Relaxed surfaces of N10Zr10O (P3)

Miller indices refer to the conventional cell with roughly a = 5.6 Å, c = 28.7 Å. A slab's termination, or an adsorbate's site, needn't be the most stable one. Unless it was free, the lattice is the bulk crystal's, which may come from another functional.

A (10-14) slab (90 N, 9 O and 90 Zr atoms), relaxed in r2SCAN with the first 75 atoms held:
189
Lattice="5.5775 0 0 0 34.7656 0 0 0 28.2709" pbc="T T F"
N 0 8.856 11.823
Zr 2.789 23.298 11.794
N 0.929 11.913 11.932
Zr 3.78 26.392 11.932
Zr 2.789 29.34 11.959
N 1.862 15.055 12.089
Zr 2.789 0.674 12.163
Zr 1.83 3.686 12.215
N 2.789 18.158 12.231
Zr 0.929 6.79 12.372
N 3.72 21.286 12.378
Zr 1.861 9.941 12.547
N 4.642 24.315 12.487
N 1.889 33.479 12.588
Zr 2.789 13.042 12.685
N 1.946 27.523 12.74
Zr 3.721 16.151 12.834
O 1.113 30.529 12.762
N 0.971 1.669 12.949
N 0 4.734 12.941
Zr 4.667 19.251 12.961
Zr 0 22.401 13.131
N 2.789 7.963 13.163
Zr 0.903 25.532 13.219
N 3.72 11.019 13.268
Zr 0 34.231 13.292
N 4.649 14.156 13.434
Zr 4.681 2.787 13.559
N 0 17.245 13.558
Zr 3.714 5.89 13.718
N 0.924 20.387 13.723
Zr 2.789 31.965 13.715
N 1.853 23.432 13.807
Zr 4.648 9.044 13.889
Zr 0 12.151 14.025
O 3.632 29.728 13.961
N 3.784 0.877 14.133
N 4.563 26.627 14.08
Zr 0.933 15.263 14.163
N 4.778 32.43 14.157
N 2.789 3.827 14.272
Zr 1.851 18.346 14.314
Zr 2.789 21.443 14.427
N 0 7.068 14.502
Zr 0 30.289 14.531
N 0.928 10.125 14.607
Zr 3.683 24.577 14.647
Zr 2.789 27.677 14.721
N 1.855 13.264 14.769
Zr 1.855 1.865 14.939
N 2.789 16.35 14.896
Zr 0.935 4.996 15.056
N 3.723 19.491 15.064
Zr 1.857 8.151 15.224
N 4.661 22.531 15.155
N 1.858 25.815 15.294
Zr 2.789 11.251 15.361
Zr 3.711 14.365 15.506
N 1.699 31.564 15.453
N 0.822 34.708 15.531
N 0 2.932 15.61
Zr 4.638 17.469 15.626
O 0.833 28.656 15.564
N 2.789 6.171 15.838
Zr 0 20.614 15.81
N 3.718 9.228 15.948
Zr 0.991 23.708 15.948
Zr 0 26.655 15.975
N 4.651 12.37 16.105
Zr 4.619 1.002 16.23
N 0 15.474 16.247
Zr 0 32.755 16.179
Zr 3.718 4.105 16.388
N 0.931 18.601 16.394
N 1.853 21.63 16.503
N 0.7 5.152 7.657
N 3.039 11.406 7.985
Zr 5.539 3.288 8.292
Zr 4.74 6.344 8.284
N 4.867 17.668 8.261
Zr 3.774 9.529 8.531
N 1.114 23.856 8.514
Zr 4.629 12.56 8.625
N 4.62 1.418 8.669
Zr 5.568 15.81 8.763
N 3.82 4.39 8.881
N 2.831 7.466 8.908
Zr 0.885 18.814 8.915
Zr 1.828 21.997 9.045
O 4.115 33.076 9.023
N 5.577 10.637 9.16
Zr 2.713 24.994 9.168
N 0.931 13.753 9.262
Zr 3.479 28.022 9.325
Zr 1.926 5.514 9.368
N 1.828 16.835 9.426
Zr 2.856 2.103 9.533
N 2.775 19.964 9.517
Zr 1.842 11.747 9.687
N 3.655 23.059 9.722
N 4.583 26.178 9.718
Zr 5.43 34.494 9.659
Zr 0.956 8.598 9.779
Zr 2.703 14.848 10.025
Zr 3.683 17.987 9.999
O 0.944 32.205 10.018
N 1.963 0.283 10.076
N 0.99 3.545 10.106
N 1.722 29.253 10.127
N 0.028 6.517 10.224
Zr 5.521 24.204 10.229
Zr 4.545 21.053 10.303
N 2.8 9.783 10.479
Zr 2.802 32.962 10.459
N 3.713 12.818 10.559
Zr 0.876 27.261 10.634
N 4.651 15.958 10.699
N 5.544 19.037 10.85
Zr 4.651 4.555 10.934
Zr 0.196 30.537 10.859
N 0.941 22.18 10.993
Zr 3.729 7.685 11.069
N 1.833 25.216 11.108
N 4.592 28.598 11.055
Zr 4.646 10.828 11.23
Zr 0.002 13.936 11.38
N 3.613 2.615 11.508
Zr 0.921 17.059 11.518
N 4.508 34.303 11.464
N 2.779 5.616 11.557
Zr 1.843 20.131 11.648
O 3.669 31.315 11.571
Zr 4.649 7.223 16.514
N 4.621 30.831 16.51
Zr 0.01 10.369 16.674
N 4.708 24.831 16.701
O 3.864 27.867 16.71
Zr 0.933 13.453 16.81
N 2.794 2.021 16.997
Zr 1.865 16.578 16.956
Zr 2.787 19.697 17.108
N 0.017 5.281 17.21
Zr 3.686 22.825 17.214
N 3.875 33.781 17.182
N 0.919 8.325 17.335
Zr 2.67 31.396 17.297
N 1.886 11.462 17.48
N 2.786 14.547 17.631
Zr 0.935 3.209 17.68
Zr 5.526 29.286 17.689
Zr 2.012 0.034 17.798
N 3.709 17.698 17.775
N 4.634 20.732 17.867
Zr 2.882 9.44 18.019
O 0.699 27.007 18.012
Zr 1.9 6.275 18.051
N 1.746 23.952 18.094
N 1.876 29.781 18.144
N 1.026 32.967 18.064
N 0.046 1.199 18.328
Zr 3.753 12.518 18.327
Zr 4.731 15.665 18.303
N 2.804 4.346 18.537
N 3.763 7.424 18.596
Zr 5.423 25.152 18.583
Zr 2.943 27.983 18.574
Zr 5.557 18.76 18.656
Zr 0.877 21.932 18.682
N 4.655 10.529 18.794
N 0.023 13.664 18.909
Zr 3.778 2.347 18.96
Zr 4.84 34.166 18.965
N 0.924 16.768 19.071
N 1.85 19.809 19.112
Zr 4.698 5.477 19.156
Zr 0.024 8.481 19.275
N 4.544 23.171 19.306
N 4.38 29.042 19.257
Zr 0.971 11.691 19.414
N 3.144 0.422 19.543
O 3.703 26.008 19.488
Zr 1.857 14.689 19.557
Zr 2.801 17.922 19.723
N 0.709 6.615 19.788
Zr 3.552 21.012 19.872
Zr 2.795 24.089 19.879
N 2.565 12.831 20.065
N 4.343 19.117 20.359
N 2.014 22.31 20.494

A (01-14) slab (90 N, 9 O and 90 Zr atoms), relaxed in r2SCAN with the first 76 atoms held:
189
Lattice="5.5775 0 0 0 34.7656 0 0 0 28.2498" pbc="T T F"
N 3.72 19.966 11.829
N 2.789 16.911 11.935
Zr 0.894 34.477 11.875
Zr 0 31.352 11.966
Zr 4.667 28.198 12.136
N 0 13.669 12.166
N 0.971 10.728 12.316
Zr 3.722 25.1 12.265
N 1.946 1.759 12.439
Zr 2.789 21.989 12.414
O 0.833 4.802 12.471
N 1.99 7.629 12.462
Zr 1.861 18.888 12.549
N 4.642 33.263 12.612
Zr 0 7.043 12.722
Zr 0.925 15.737 12.724
N 3.723 30.233 12.719
Zr 2.789 9.622 12.935
Zr 1.855 12.642 12.896
N 2.789 27.106 12.867
N 1.861 24.003 13.01
Zr 2.789 3.649 13.054
Zr 3.78 0.581 13.175
N 0.928 20.861 13.167
N 0 17.804 13.276
Zr 2.789 32.244 13.306
N 3.784 11.52 13.5
N 2.789 14.577 13.496
Zr 1.851 29.103 13.489
Zr 0.923 25.998 13.608
O 3.902 5.613 13.685
N 4.563 2.655 13.78
N 4.488 8.496 13.758
Zr 0 22.885 13.752
Zr 4.648 19.785 13.891
N 0.931 31.122 14.049
N 1.872 34.164 13.959
Zr 3.723 16.631 14.062
Zr 4.619 13.505 14.187
N 0 27.983 14.218
N 4.644 24.895 14.344
Zr 0.903 1.441 14.463
Zr 0 4.417 14.478
Zr 0 10.203 14.483
N 3.718 21.758 14.508
Zr 2.789 7.156 14.584
N 2.789 18.701 14.613
Zr 0 33.076 14.687
N 0 15.46 14.842
Zr 4.638 29.979 14.801
O 0.843 6.415 14.884
N 1.889 9.265 14.909
N 0.822 12.454 14.898
N 1.858 3.466 14.994
Zr 3.721 26.896 14.952
Zr 2.789 23.783 15.089
Zr 1.857 20.677 15.226
N 4.642 0.299 15.307
Zr 0.929 17.522 15.394
N 3.712 32.021 15.394
Zr 1.892 14.404 15.531
N 2.789 28.877 15.557
N 1.862 25.789 15.681
N 0.931 22.651 15.844
Zr 3.683 2.395 15.89
N 0 19.596 15.951
Zr 2.789 34.036 15.981
N 2.789 16.354 16.182
Zr 1.878 30.882 16.152
N 3.76 13.413 16.331
Zr 0.933 27.784 16.28
Zr 0 24.674 16.43
N 4.734 4.443 16.455
O 3.621 7.486 16.487
N 4.778 10.314 16.477
Zr 4.65 21.572 16.565
Zr 2.293 9.145 7.575
N 0.662 17.374 7.971
N 3.004 10.987 8.171
N 3.769 8.114 8.382
Zr 5.466 19.221 8.547
N 4.814 5.025 8.598
Zr 4.683 16.188 8.617
N 4.814 33.934 8.621
O 3.775 2.293 8.682
Zr 3.747 12.994 8.828
N 1.571 30.755 8.752
Zr 5.503 6.943 8.862
Zr 3.042 4.308 8.969
N 4.514 21.186 9.037
N 5.389 24.478 9.033
Zr 5.429 0.994 9.127
Zr 4.696 9.999 9.109
N 1.106 8.916 9.229
N 3.754 18.122 9.174
Zr 0.807 32.682 9.231
N 2.801 15.076 9.257
Zr 0.017 29.565 9.372
N 0.003 11.994 9.461
Zr 4.635 26.31 9.527
O 1.183 2.95 9.624
Zr 3.849 23.174 9.606
N 1.719 5.839 9.671
Zr 1.883 17.03 9.694
N 1.761 34.717 9.759
Zr 2.787 20.206 9.859
N 3.72 28.407 10.041
N 4.644 31.436 9.988
Zr 1.836 10.933 10.134
Zr 0.955 13.94 10.091
N 2.829 25.339 10.189
N 1.932 22.21 10.324
Zr 2.752 1.68 10.443
Zr 2.766 30.379 10.447
Zr 3.692 33.5 10.449
Zr 0.156 4.5 10.5
Zr 2.768 7.576 10.457
N 0.01 16.014 10.548
N 0.893 19.026 10.46
Zr 1.001 24.173 10.739
N 4.752 6.791 10.825
N 2.812 12.812 10.836
Zr 1.938 27.309 10.793
O 3.655 3.854 10.919
N 3.63 9.793 10.894
N 4.623 0.773 11.027
Zr 0.058 21.112 11.035
Zr 4.652 17.967 11.257
N 0.915 29.34 11.329
N 1.854 32.352 11.26
Zr 3.721 14.839 11.399
N 0.004 26.177 11.463
Zr 4.696 11.737 11.562
N 4.676 23.115 11.599
N 1.872 1.17 16.653
Zr 3.735 18.424 16.75
N 0.939 32.915 16.743
Zr 2.719 9.712 16.789
N 5.575 29.772 16.889
Zr 0.063 6.348 17.035
Zr 0.092 12.373 16.988
Zr 4.7 15.391 17.075
N 4.643 26.675 17.07
Zr 0.977 3.258 17.173
N 3.701 23.554 17.237
Zr 0.004 0.196 17.299
N 2.77 20.558 17.285
N 0.985 14.257 17.515
N 0.071 17.29 17.493
Zr 4.637 31.77 17.49
Zr 3.636 28.643 17.68
N 1.784 5.318 17.795
O 1.154 8.245 17.76
N 1.667 11.178 17.802
Zr 2.671 25.572 17.797
N 4.621 2.079 17.998
Zr 0.916 19.293 17.959
Zr 1.803 22.479 18.094
N 3.736 33.814 18.123
Zr 1.998 16.285 18.217
N 2.816 30.683 18.243
Zr 2.977 12.985 18.291
Zr 3.684 4.108 18.436
Zr 5.404 9.939 18.416
N 1.802 27.535 18.377
Zr 2.897 7.086 18.509
N 5.529 21.353 18.649
N 0.881 24.496 18.552
O 3.642 8.985 18.736
N 3.5 14.974 18.736
N 4.597 11.84 18.756
N 2.632 18.288 18.785
Zr 2.734 1.09 18.871
N 4.688 6.052 18.936
Zr 0.913 29.608 18.869
Zr 1.758 32.639 18.855
Zr 5.541 26.595 19.027
Zr 3.687 20.235 19.222
Zr 4.604 23.283 19.172
N 1.824 3.027 19.356
N 0.871 34.7 19.393
N 5.566 31.597 19.611
N 4.747 28.535 19.667
Zr 0.773 4.963 19.753
N 2.985 22.09 19.788
Zr 5.526 1.91 19.93
Zr 3.917 30.431 20.13
Zr 4.634 33.675 20.071
N 3.931 0.753 20.587

A (11-25) slab (150 N, 15 O and 150 Zr atoms), relaxed in r2SCAN with the first 145 atoms held:
315
Lattice="9.6605 0 0 -4.8303 32.0901 0 0 0 29.123" pbc="T T F"
N 0.168 2.719 11.732
Zr -1.594 21.901 11.723
Zr 1.611 21.914 11.749
Zr 4.814 21.902 11.725
O 1.772 0.143 11.814
O 4.674 0.138 11.805
N 3.111 2.763 11.823
Zr 1.61 4.365 11.938
Zr -0.006 19.119 12.048
Zr 3.226 19.119 12.049
Zr 6.441 19.114 12.039
O 8.044 0.26 12.058
Zr 4.83 4.025 12.102
N 3.234 5.861 12.129
N 0.086 5.936 12.285
N 6.34 5.926 12.263
Zr -1.61 16.311 12.367
Zr 1.61 16.314 12.366
Zr 4.83 16.31 12.368
Zr 8.072 7.442 12.486
Zr 1.624 7.469 12.541
Zr 4.795 7.452 12.508
N -3.22 26.677 12.541
N -0.011 26.669 12.523
N 3.231 26.669 12.523
Zr -0.003 13.516 12.684
Zr 3.221 13.515 12.682
Zr 6.442 13.517 12.686
Zr 8.05 2.54 12.818
N 0 8.993 12.802
N 3.22 9.007 12.795
N 6.44 8.994 12.801
N -1.604 23.946 12.814
N 1.608 23.943 12.807
N 4.826 23.948 12.816
Zr 1.608 10.667 13.031
Zr 4.836 10.665 13.026
Zr 8.047 10.663 13.023
N 6.44 21.126 13.141
Zr 1.61 1.694 13.227
N 0 21.106 13.15
N 3.22 21.106 13.15
N -1.614 18.328 13.46
N 1.611 18.326 13.455
N 4.834 18.329 13.461
Zr 0.056 28.746 13.564
Zr 3.169 28.742 13.555
Zr -3.226 28.784 13.643
N 4.78 30.375 13.744
N 0.001 15.491 13.793
N 3.218 15.492 13.794
N 6.441 15.493 13.796
N -1.511 30.411 13.82
Zr 1.61 25.897 13.935
Zr -1.61 25.966 13.902
Zr 4.83 25.968 13.901
N 1.562 30.449 13.899
N 1.552 3.848 14.074
N -1.61 12.747 14.086
N 1.61 12.744 14.088
N 4.83 12.747 14.087
Zr 0 31.923 14.124
N 4.998 3.931 14.244
Zr -0.017 23.114 14.236
Zr 3.236 23.113 14.235
Zr 3.22 31.786 14.19
O -0.156 1.35 14.317
O 6.602 1.355 14.326
N 7.941 3.975 14.335
Zr -3.219 23.126 14.261
Zr 6.44 5.577 14.449
O 3.214 1.472 14.569
Zr 0 5.237 14.613
N 8.065 7.073 14.641
Zr -1.604 20.331 14.56
Zr 1.611 20.326 14.551
Zr 4.824 20.331 14.56
N 1.51 7.137 14.775
N 4.916 7.148 14.797
Zr 0 17.521 14.88
Zr 3.22 17.522 14.879
Zr 6.44 17.526 14.877
Zr -0.036 8.664 15.019
Zr 3.242 8.653 14.997
N -1.599 27.881 15.035
N 4.819 27.881 15.035
Zr 6.454 8.68 15.053
N 1.61 27.889 15.052
Zr -1.609 14.727 15.193
Zr 1.611 14.729 15.197
Zr 4.828 14.728 15.195
Zr 3.22 3.752 15.33
N 1.61 10.205 15.313
N 4.83 10.204 15.313
N 8.05 10.219 15.306
N -3.222 25.155 15.319
N -0.004 25.159 15.328
N 3.226 25.158 15.325
Zr 0.005 11.876 15.538
Zr 3.217 11.875 15.535
Zr 6.438 11.879 15.543
Zr 6.44 2.905 15.738
N -1.61 22.318 15.662
N 1.61 22.338 15.652
N 4.83 22.318 15.662
N 0.003 19.54 15.973
N 3.216 19.54 15.972
N 6.441 19.537 15.966
Zr -1.661 29.954 16.067
Zr 4.887 29.958 16.075
Zr 1.605 29.996 16.155
N -1.612 16.704 16.306
N 1.611 16.705 16.308
N 4.831 16.703 16.305
N -0.051 31.587 16.256
N 3.319 31.623 16.332
Zr -3.22 27.109 16.447
Zr 0 27.18 16.413
Zr 3.22 27.177 16.414
N -3.269 31.661 16.411
Zr 0 1.045 16.636
N 6.382 5.06 16.585
N 0 13.959 16.598
N 3.22 13.959 16.598
N 6.44 13.956 16.6
Zr 3.22 0.908 16.702
Zr -1.594 24.325 16.746
Zr 4.814 24.326 16.748
O 1.772 2.566 16.838
O 4.674 2.562 16.828
N 0.168 5.143 16.756
N 3.111 5.186 16.847
Zr 1.611 24.337 16.773
Zr 1.61 6.789 16.961
O 8.044 2.684 17.081
Zr 4.83 6.449 17.125
Zr -3.22 21.538 17.063
Zr -0.006 21.542 17.072
Zr 3.226 21.543 17.072
N 3.234 8.284 17.152
N 6.34 8.349 17.287
N 0.086 8.36 17.309
Zr -1.61 18.734 17.391
Zr 1.61 18.738 17.389
Zr 4.83 18.733 17.391
N -0.027 24.504 7.752
N 3.239 24.496 7.754
N -3.225 24.61 7.777
N 1.608 21.525 8.049
N -0.002 18.703 8.404
N 3.221 18.704 8.404
N 6.439 18.759 8.39
Zr 1.603 23.521 8.599
Zr -1.647 23.667 8.698
Zr 4.86 23.663 8.699
Zr 0.023 26.329 8.698
Zr 3.176 26.318 8.696
Zr -3.231 26.53 8.676
Zr -3.341 31.67 8.687
N -1.484 27.907 8.802
N 4.687 27.879 8.782
N 1.578 28.004 8.828
N 0.001 13.119 9.044
N 3.219 13.118 9.044
N 6.441 13.123 9.046
N 1.632 1.449 9.108
Zr 0.075 20.652 9.061
Zr 3.142 20.653 9.06
Zr 6.439 20.614 9.221
Zr -0.036 29.441 9.22
Zr 3.242 29.403 9.223
O 1.628 30.847 9.205
N 5.179 1.581 9.376
N 8.002 1.758 9.429
Zr -1.611 17.921 9.37
Zr 1.61 17.899 9.375
Zr 4.83 17.921 9.37
Zr 6.48 3.263 9.509
N 8.061 4.808 9.503
O 4.627 31.01 9.468
O -1.562 31.155 9.497
Zr 0.044 2.834 9.674
Zr 0.003 14.974 9.845
Zr 3.218 14.975 9.844
Zr 6.439 14.981 9.845
N 1.484 4.772 9.865
N 4.933 4.787 9.897
Zr 3.254 6.158 10.032
Zr -1.609 12.273 10.031
Zr 1.611 12.264 10.033
Zr 4.829 12.269 10.029
N -1.613 25.439 10.014
N 1.605 25.442 10.032
N 4.824 25.437 10.014
Zr -0.057 6.192 10.069
Zr 6.461 6.261 10.161
N 1.611 7.792 10.245
N 4.827 7.778 10.24
Zr 6.645 0.462 10.347
N 8.056 7.83 10.26
N -3.221 22.724 10.304
N -0.005 22.708 10.318
N 3.222 22.708 10.32
Zr 3.474 1.356 10.364
Zr 0.015 9.375 10.619
Zr 3.216 9.367 10.61
Zr 6.431 9.39 10.626
N -1.632 19.897 10.614
N 1.609 19.905 10.592
N 4.852 19.896 10.615
N -0.006 17.106 10.963
N 3.225 17.105 10.964
N 6.441 17.102 10.964
Zr -1.683 27.535 11.107
Zr 4.893 27.548 11.111
Zr 1.605 27.56 11.158
N -1.61 14.277 11.275
N 1.61 14.276 11.277
N 4.831 14.277 11.277
N -0.063 29.155 11.263
N 3.302 29.201 11.286
Zr -3.223 24.662 11.398
Zr 0.01 24.727 11.38
Zr 3.209 24.728 11.382
N -3.261 29.244 11.411
N 6.458 2.856 11.566
N 0 11.531 11.587
N 3.221 11.533 11.588
N 6.439 11.525 11.585
Zr -1.608 30.614 11.716
Zr 4.824 30.744 11.661
Zr 1.661 9.921 17.527
Zr 4.77 9.864 17.53
Zr 8.064 9.913 17.496
N -3.222 29.118 17.525
N -0.009 29.092 17.55
N 3.224 29.09 17.556
Zr 0.002 15.977 17.725
Zr 3.221 15.974 17.722
Zr 6.44 15.975 17.726
N 0.006 11.44 17.842
N 6.439 11.435 17.834
N -1.578 26.372 17.809
N 1.609 26.356 17.848
N 4.8 26.374 17.813
N 3.231 11.439 17.885
Zr -1.606 13.111 17.993
Zr 1.614 13.092 18.011
Zr 4.833 13.094 18.006
Zr 7.91 5.025 18.074
Zr 1.374 4.054 18.158
N 0.013 23.542 18.178
N 3.208 23.542 18.181
N -3.221 23.562 18.177
Zr 3.162 31.178 18.445
N -1.609 20.748 18.493
N 4.829 20.748 18.492
N 1.611 20.755 18.489
Zr 0.055 31.211 18.481
Zr -3.223 31.247 18.616
N 9.533 0.675 18.7
N 3.406 0.737 18.802
N 0.002 17.929 18.824
N 3.22 17.925 18.825
N 6.441 17.927 18.821
Zr 4.831 2.283 18.904
N 6.383 0.747 18.985
Zr -1.56 28.425 18.964
Zr 4.788 28.413 18.963
Zr 7.988 2.111 19.064
N -1.606 15.194 19.106
N 1.614 15.187 19.11
N 4.831 15.187 19.109
Zr -3.216 25.499 19.141
O 6.554 3.621 19.191
O -0.322 3.782 19.19
N 1.554 6.309 19.162
N 4.945 6.521 19.198
Zr 1.606 28.309 19.162
N 8.056 6.648 19.318
Zr -0.057 25.662 19.288
Zr 3.277 25.664 19.29
Zr 0.042 7.903 19.393
Zr 6.436 7.962 19.388
O 3.209 3.799 19.468
N 8.073 9.571 19.739
N 4.955 9.693 19.75
Zr 1.611 22.73 19.744
N 1.502 9.663 19.751
Zr -1.6 22.712 19.772
Zr 4.821 22.713 19.772
Zr 6.45 11.198 19.948
Zr 0.006 20.019 19.911
Zr 3.216 20.018 19.911
Zr 6.44 20.018 19.904
Zr 3.301 5.734 19.951
Zr 3.23 11.065 19.984
Zr 0.006 11.182 19.958
N -0.069 27.532 20.103
N 3.285 27.538 20.1
N -1.601 12.693 20.413
N 1.628 12.655 20.394
N 4.825 12.655 20.387
Zr 0.002 14.308 20.432
Zr 3.225 14.276 20.429
Zr 6.447 14.313 20.431
Zr -1.606 17.047 20.414
Zr 1.618 17.037 20.417
Zr 4.827 17.038 20.415
N -3.22 21.88 20.731
N 0.007 21.886 20.735
N 3.214 21.886 20.735
N 3.222 16.128 21.358
N 0.003 16.152 21.363
N 6.443 16.156 21.362

A (01-11) slab (90 N, 9 O and 90 Zr atoms), relaxed in r2SCAN with the first 74 atoms held:
189
Lattice="5.5775 0 0 -2.7888 29.3032 0 0 0 29.1334" pbc="T T F"
N 0.995 8.136 11.689
Zr 0 17.596 11.828
N -0.917 26.997 11.889
N 4.677 5.501 12.047
Zr 2.789 6.531 12.045
N 3.718 16.258 12.054
Zr 2.789 25.706 12.105
Zr 1.857 14.978 12.264
N 0.924 24.454 12.316
N 0 13.694 12.48
Zr -0.911 23.104 12.539
Zr 3.714 12.299 12.716
Zr 2.789 1.94 12.812
O 0.833 3.231 12.754
N 2.789 21.808 12.756
N 0 10.925 12.943
Zr 0.923 20.493 12.976
N 4.563 0.736 13.065
Zr 1.83 9.664 13.132
N -0.934 19.186 13.194
Zr -1.885 28.652 13.188
N 3.611 8.413 13.348
Zr 2.789 17.866 13.415
N 1.853 27.264 13.488
N 0.931 16.523 13.639
Zr 0 26.049 13.68
Zr 0 5.171 13.905
N 1.99 5.813 13.908
Zr -0.927 15.243 13.852
N -1.855 24.72 13.906
N 2.789 13.957 14.069
Zr 1.851 23.372 14.144
O 3.902 3.472 14.195
Zr 0.935 12.564 14.304
N 0 22.052 14.348
Zr 0 2.056 14.425
N 1.858 0.977 14.505
N 2.789 11.176 14.533
Zr -1.856 20.76 14.57
Zr -0.897 9.93 14.727
N 1.862 19.451 14.779
Zr 0.894 28.935 14.882
N 0.971 8.697 15.049
Zr 0 18.126 15.004
N -0.936 27.526 15.055
Zr 2.789 7.434 15.159
N 3.717 16.788 15.227
Zr 2.789 26.312 15.269
N 4.488 6.07 15.446
Zr 1.859 15.509 15.444
N 0.931 24.984 15.485
O 0.843 3.71 15.617
Zr 2.789 4.509 15.648
N 0 14.224 15.656
Zr -0.94 23.633 15.701
Zr 3.718 12.828 15.884
N 2.789 22.317 15.936
N 0 11.44 16.122
Zr 0.933 21.023 16.147
N 4.734 1.267 16.239
Zr 1.855 10.204 16.364
N -0.928 19.717 16.375
Zr -1.797 29.193 16.425
N 3.784 8.932 16.454
Zr 2.789 18.393 16.592
N 1.872 27.793 16.654
N 1.889 6.298 16.811
Zr 0 7.328 16.809
N 0.929 17.054 16.818
Zr 0 26.502 16.869
Zr -0.932 15.774 17.028
N -1.865 25.25 17.08
N 2.789 14.49 17.244
Zr 1.878 23.9 17.303
Zr -0.998 14.165 7.601
N -2.199 23.559 7.695
N 2.881 13.047 7.844
Zr 1.693 22.373 7.903
Zr 1.296 11.662 8.008
N -0.079 21.024 8.081
O 3.771 2.435 8.218
N 2.831 10.224 8.311
Zr 3.693 19.664 8.344
N 1.697 0.029 8.361
Zr -0.012 1.294 8.364
Zr 4.666 9.065 8.449
N 1.889 18.38 8.523
Zr 0.572 27.715 8.572
N 0.714 7.833 8.653
Zr 0.15 17.066 8.704
N 3.819 15.694 8.836
Zr 2.877 25.204 8.822
N -1.017 26.484 8.888
Zr 1.936 14.491 9.111
N 0.042 13.199 9.246
Zr -1.054 22.603 9.196
N 0.889 23.803 9.16
Zr 2.979 4.206 9.319
N 4.732 4.961 9.313
O 1.077 2.646 9.428
N 2.745 21.24 9.48
Zr 3.777 11.842 9.559
N 4.623 0.132 9.724
Zr 2.783 1.211 9.686
N 0.036 10.437 9.709
Zr 0.897 19.931 9.714
Zr 1.902 9.118 9.866
N -0.936 18.632 9.968
N 3.808 7.999 10.132
Zr 2.857 17.263 10.142
Zr -1.935 28.119 10.114
Zr 0.034 6.66 10.184
N 1.777 26.72 10.21
N 0.936 16.041 10.47
Zr 0.005 25.397 10.476
N 1.72 5.28 10.633
Zr -0.873 14.709 10.692
N -1.904 24.181 10.664
O 3.589 2.942 10.917
N 2.817 13.455 10.907
Zr 1.85 22.788 10.949
Zr 0.016 3.835 10.959
Zr 0.952 12.05 11.1
N -0.031 21.521 11.142
N 2.806 10.649 11.361
Zr -1.881 20.224 11.354
N 1.913 0.471 11.502
Zr 4.656 9.383 11.637
N 1.864 18.901 11.599
Zr 0.953 28.366 11.677
O 3.627 3.966 17.438
Zr 0.955 13.103 17.5
N -0.005 22.605 17.532
Zr -0.04 2.735 17.595
N 2.804 11.712 17.717
Zr -1.842 21.281 17.773
N 1.714 1.487 17.883
Zr -0.939 10.462 17.855
Zr 3.664 0.103 17.994
N 1.892 19.976 17.979
N 0.806 9.211 18.087
Zr 0.012 18.708 18.171
N -0.966 28.035 18.253
N 3.755 17.318 18.477
Zr 2.741 26.851 18.453
Zr 2.741 5.904 18.635
N 4.761 6.594 18.606
Zr 1.838 16.106 18.668
N 0.933 25.452 18.662
O 1.079 4.237 18.915
N 0.069 14.784 18.896
Zr 3.796 13.396 19.045
Zr -1.003 24.225 18.986
N 2.797 22.866 19.162
N 4.58 1.717 19.288
Zr 2.733 2.852 19.286
N 0.047 12.007 19.352
Zr 0.97 21.579 19.418
Zr 1.928 10.755 19.604
N -0.887 20.262 19.643
Zr 0.847 0.395 19.687
N 3.757 9.56 19.938
Zr 2.902 18.9 19.936
N 1.829 28.277 19.927
Zr -0.039 8.312 19.96
N 0.964 17.691 19.975
Zr -0.061 27.027 20.002
O 3.626 4.546 20.095
Zr -0.193 5.472 20.235
N 1.65 6.857 20.159
N 2.845 15.042 20.24
Zr -1.044 16.288 20.303
N -1.943 25.797 20.271
Zr 1.714 24.423 20.416
Zr 1.296 13.675 20.56
N -0.03 23.119 20.611
N 1.985 1.84 20.845
N 2.919 12.265 20.769
Zr -1.827 21.842 20.784
Zr -0.853 11.185 21.028
N 1.928 20.471 21.045
Zr 3.435 0.464 21.17
Zr 2.774 8.112 21.246
N 0.996 9.683 21.191
Zr 0.157 19.125 21.222
N -0.979 28.408 21.347
N 4.513 7.061 21.387
N -1.531 17.936 21.428
Zr 2.904 27.271 21.556
